Relaxed structures: Cmce Ba5Sb4(001) on Fm-3m NaCl(100)

2 cells of Ba5Sb4(001) on 10 of NaCl(100), with [010] along [01-3]; the film is strained by −1.4% and −3.2% in the plane and +1.8% along its normal. The learned potential PET-MAD placed the film on the substrate, for up to three pairs of terminations. DFT then relaxed up to 6 Å on each side of the interface, with the rest of the substrate held and the rest of the film rigid, and the same atoms of each slab alone.

The interface (50 Ba, 70 Cl, 70 Na and 40 Sb atoms), relaxed in r2SCAN+rVV10:
230
Lattice="3.9255 7.8509 0 -15.7018 7.8509 0 0 0 56" pbc="T T F"
Cl -1.96 1.96 7.552
Cl -9.811 5.886 7.552
Cl -5.885 5.886 7.552
Cl -1.96 5.886 7.552
Cl 1.965 5.886 7.552
Cl -13.736 9.811 7.552
Cl -9.811 9.811 7.552
Cl -5.885 9.811 7.552
Cl -1.96 9.811 7.552
Cl -9.811 13.737 7.552
Na -7.848 3.925 7.658
Na -3.922 3.925 7.658
Na 0.003 3.924 7.658
Na -15.698 7.85 7.658
Na -11.773 7.85 7.658
Na -7.848 7.85 7.658
Na -3.922 7.85 7.658
Na 0.003 7.85 7.658
Na -11.773 11.775 7.658
Na -7.848 11.775 7.658
Na -1.952 1.968 10.365
Cl -7.848 3.925 10.397
Cl -3.923 3.925 10.397
Cl 0.002 3.925 10.397
Na -9.803 5.893 10.365
Na -5.877 5.893 10.365
Na -1.952 5.893 10.365
Na 1.974 5.893 10.365
Cl -15.699 7.85 10.397
Cl -11.774 7.85 10.397
Cl -7.848 7.85 10.397
Cl -3.923 7.85 10.397
Cl 0.002 7.85 10.397
Na -13.728 9.819 10.365
Na -9.803 9.819 10.365
Na -5.877 9.819 10.365
Na -1.952 9.819 10.365
Cl -11.774 11.776 10.397
Cl -7.848 11.776 10.397
Na -9.803 13.744 10.365
Na 0 0 13.164
Cl -1.963 1.963 13.164
Na -7.851 3.925 13.164
Na -3.925 3.925 13.164
Na 0 3.925 13.164
Cl -9.814 5.888 13.164
Cl -5.888 5.888 13.164
Cl -1.963 5.888 13.164
Cl 1.963 5.888 13.164
Na -11.776 7.851 13.164
Na -7.851 7.851 13.164
Na -3.925 7.851 13.164
Na 0 7.851 13.164
Cl -13.739 9.814 13.164
Cl -9.814 9.814 13.164
Cl -5.888 9.814 13.164
Cl -1.963 9.814 13.164
Na -11.776 11.776 13.164
Na -7.851 11.776 13.164
Cl -9.814 13.739 13.164
Cl 0 0 15.939
Na -1.963 1.963 15.939
Cl -7.851 3.925 15.939
Cl -3.925 3.925 15.939
Cl 0 3.925 15.939
Na -9.814 5.888 15.939
Na -5.888 5.888 15.939
Na -1.963 5.888 15.939
Na 1.963 5.888 15.939
Cl -11.776 7.851 15.939
Cl -7.851 7.851 15.939
Cl -3.925 7.851 15.939
Cl 0 7.851 15.939
Na -13.739 9.814 15.939
Na -9.814 9.814 15.939
Na -5.888 9.814 15.939
Na -1.963 9.814 15.939
Cl -11.776 11.776 15.939
Cl -7.851 11.776 15.939
Na -9.814 13.739 15.939
Na 0 0 18.715
Cl -1.963 1.963 18.715
Na -7.851 3.925 18.715
Na -3.925 3.925 18.715
Na 0 3.925 18.715
Cl -9.814 5.888 18.715
Cl -5.888 5.888 18.715
Cl -1.963 5.888 18.715
Cl 1.963 5.888 18.715
Na -11.776 7.851 18.715
Na -7.851 7.851 18.715
Na -3.925 7.851 18.715
Na 0 7.851 18.715
Cl -13.739 9.814 18.715
Cl -9.814 9.814 18.715
Cl -5.888 9.814 18.715
Cl -1.963 9.814 18.715
Na -11.776 11.776 18.715
Na -7.851 11.776 18.715
Cl -9.814 13.739 18.715
Na -9.78 5.838 21.445
Cl -7.848 7.827 21.442
Cl -3.965 7.823 21.395
Cl -11.725 7.85 21.399
Cl -7.866 11.8 21.42
Cl -0.02 0.044 21.464
Na -5.92 5.815 21.502
Na -5.921 9.835 21.463
Na -13.679 9.868 21.527
Na -9.833 9.881 21.488
Cl -11.753 11.821 21.485
Na -9.843 13.772 21.505
Na -2.006 2.014 21.561
Cl -3.957 3.946 21.572
Na -1.956 5.853 21.625
Na 1.997 5.865 21.595
Cl 0.027 7.809 21.641
Na -1.913 9.79 21.614
Cl -3.911 11.721 21.58
Cl 0.027 3.939 21.674
Na -11.516 7.89 24.024
Na -4.131 7.882 23.951
Na 0.049 0.101 24.119
Na -7.987 7.752 24.109
Na -7.884 11.952 24.09
Cl -9.794 5.818 24.166
Cl -6.122 9.738 24.219
Cl -13.512 9.704 24.255
Cl -9.684 9.892 24.322
Cl -9.713 13.937 24.299
Cl -1.984 2 24.355
Cl -2.148 5.966 24.441
Cl -2.077 9.677 24.427
Na -4.088 11.585 24.631
Na 0.235 3.904 24.675
Na -0.018 7.735 24.714
Cl 2.214 5.937 24.84
Cl -6.047 6.024 24.779
Na -4.168 4.03 25.049
Na -11.525 11.671 25.441
Ba -13.11 7.637 27.143
Ba -3.17 7.661 27.145
Ba -7.959 9.979 27.164
Ba -2.049 2.12 27.418
Sb 1.276 2.98 27.796
Sb -4.588 10.858 27.827
Ba -7.007 5.992 28.119
Ba 2.718 6.008 28.252
Sb -9.846 12.435 28.336
Sb -3.89 4.625 28.402
Sb -10.023 7.676 28.387
Sb -0.216 7.666 28.467
Sb -5.544 8.917 29.645
Sb 0.386 1.071 29.707
Ba -11.832 10.199 30.114
Ba -2.028 10.245 30.138
Ba -6.658 12.536 30.087
Ba -0.763 4.689 30.153
Ba -4.122 6.175 31.555
Ba -8.619 8.417 31.554
Ba 1.182 8.42 31.618
Ba -9.996 14.001 31.561
Sb -7.485 5.091 32.044
Sb 2.328 5.091 32.044
Ba 0.818 2.041 33.103
Sb -2.307 3.601 33.102
Sb -11.758 8.331 33.1
Sb -1.945 8.331 33.1
Ba -5.07 9.892 33.103
Sb -8.195 11.452 33.102
Sb -6.579 6.843 34.16
Sb 3.235 6.843 34.16
Ba -5.394 3.483 34.665
Ba -9.985 5.79 34.662
Ba -0.171 5.79 34.662
Ba -11.282 11.333 34.665
Ba -2.131 1.863 36.17
Ba -13.246 7.412 36.171
Ba -3.433 7.412 36.171
Ba -8.02 9.714 36.17
Sb 1.27 2.92 36.674
Sb -4.618 10.771 36.674
Sb -3.907 4.406 37.74
Ba -7.03 5.964 37.731
Ba 2.783 5.964 37.731
Sb -10.154 7.525 37.731
Sb -0.34 7.526 37.731
Sb -9.795 12.257 37.74
Sb 0.371 1.166 38.79
Sb -5.518 9.016 38.79
Ba -0.815 4.522 39.302
Ba -11.925 10.066 39.294
Ba -2.111 10.066 39.294
Ba -6.703 12.373 39.302
Ba -4.082 6.149 40.808
Ba -8.664 8.447 40.804
Ba 1.149 8.447 40.804
Ba -9.97 14 40.808
Sb -7.485 5.091 41.311
Sb 2.328 5.091 41.311
Ba 0.818 2.041 42.37
Sb -2.307 3.601 42.37
Sb -11.758 8.331 42.367
Sb -1.945 8.331 42.367
Ba -5.07 9.892 42.37
Sb -8.195 11.452 42.37
Sb -6.579 6.843 43.427
Sb 3.235 6.843 43.427
Ba -5.439 3.487 43.901
Ba -9.967 5.753 43.905
Ba -0.153 5.753 43.905
Ba -11.328 11.338 43.901
Ba -2.168 1.771 45.389
Ba -13.295 7.341 45.391
Ba -3.482 7.341 45.391
Ba -8.056 9.622 45.389
Sb 1.292 2.985 45.842
Sb -4.596 10.836 45.842
Sb -4.051 4.283 47.021
Ba -6.986 6.052 47.032
Ba 2.828 6.052 47.032
Sb -10.159 7.338 47.031
Sb -0.345 7.338 47.031
Sb -9.939 12.133 47.021
Sb 0.416 1.225 47.935
Sb -5.472 9.075 47.935
Ba -1.048 4.372 48.373
Ba -11.892 9.801 48.374
Ba -2.078 9.801 48.374
Ba -6.936 12.223 48.373

The strained slab of Cmce Ba5Sb4(001) alone (50 Ba and 40 Sb atoms), relaxed in r2SCAN+rVV10:
90
Lattice="3.9255 7.8509 0 -15.7018 7.8509 0 0 0 34.56" pbc="T T F"
Ba -2.149 2.161 6.66
Ba -12.998 7.585 6.66
Ba -3.185 7.584 6.66
Ba -8.037 10.011 6.66
Sb 1.239 2.869 7.129
Sb -4.649 10.72 7.129
Ba -7.053 5.914 7.935
Ba 2.761 5.914 7.933
Sb -3.887 4.617 7.989
Sb -9.99 7.67 7.989
Sb -0.176 7.67 7.988
Sb -9.775 12.468 7.989
Sb 0.352 1.095 9.182
Sb -5.536 8.945 9.182
Ba -0.749 4.613 9.617
Ba -11.878 10.178 9.618
Ba -2.064 10.177 9.617
Ba -6.638 12.464 9.617
Ba -4.086 6.186 11.114
Ba -8.612 8.451 11.111
Ba 1.202 8.452 11.111
Ba -9.975 14.037 11.113
Sb -7.47 5.107 11.587
Sb 2.344 5.107 11.587
Ba 0.834 2.056 12.647
Sb -2.292 3.617 12.646
Sb -11.743 8.346 12.643
Sb -1.929 8.346 12.643
Ba -5.055 9.907 12.647
Sb -8.18 11.468 12.646
Sb -6.563 6.859 13.704
Sb 3.25 6.859 13.704
Ba -5.378 3.498 14.209
Ba -9.969 5.805 14.205
Ba -0.155 5.805 14.205
Ba -11.267 11.349 14.209
Ba -2.116 1.878 15.713
Ba -13.231 7.427 15.714
Ba -3.417 7.427 15.714
Ba -8.004 9.729 15.713
Sb 1.286 2.935 16.217
Sb -4.603 10.786 16.217
Sb -3.891 4.422 17.283
Ba -7.015 5.98 17.274
Ba 2.799 5.98 17.274
Sb -10.139 7.541 17.275
Sb -0.325 7.541 17.275
Sb -9.78 12.273 17.283
Sb 0.386 1.181 18.333
Sb -5.502 9.032 18.333
Ba -0.8 4.538 18.845
Ba -11.909 10.081 18.837
Ba -2.096 10.081 18.837
Ba -6.688 12.388 18.845
Ba -8.649 8.462 20.347
Ba 1.165 8.462 20.347
Ba -4.067 6.164 20.352
Ba -9.955 14.015 20.352
Sb -7.47 5.107 20.855
Sb 2.344 5.107 20.855
Ba 0.834 2.056 21.914
Sb -2.292 3.617 21.913
Sb -11.743 8.346 21.911
Sb -1.929 8.346 21.911
Ba -5.055 9.907 21.914
Sb -8.18 11.468 21.913
Sb -6.563 6.859 22.971
Sb 3.25 6.859 22.971
Ba -5.424 3.503 23.445
Ba -9.951 5.769 23.448
Ba -0.138 5.769 23.448
Ba -11.312 11.354 23.445
Ba -2.152 1.787 24.932
Ba -13.28 7.356 24.934
Ba -3.466 7.356 24.934
Ba -8.04 9.638 24.932
Sb 1.308 3.001 25.386
Sb -4.58 10.852 25.386
Sb -4.036 4.298 26.564
Ba -6.97 6.067 26.575
Ba 2.843 6.067 26.575
Sb -10.143 7.354 26.575
Sb -0.33 7.354 26.575
Sb -9.924 12.149 26.564
Sb 0.432 1.24 27.479
Sb -5.456 9.091 27.479
Ba -1.032 4.388 27.917
Ba -11.876 9.816 27.917
Ba -2.062 9.816 27.917
Ba -6.921 12.239 27.917
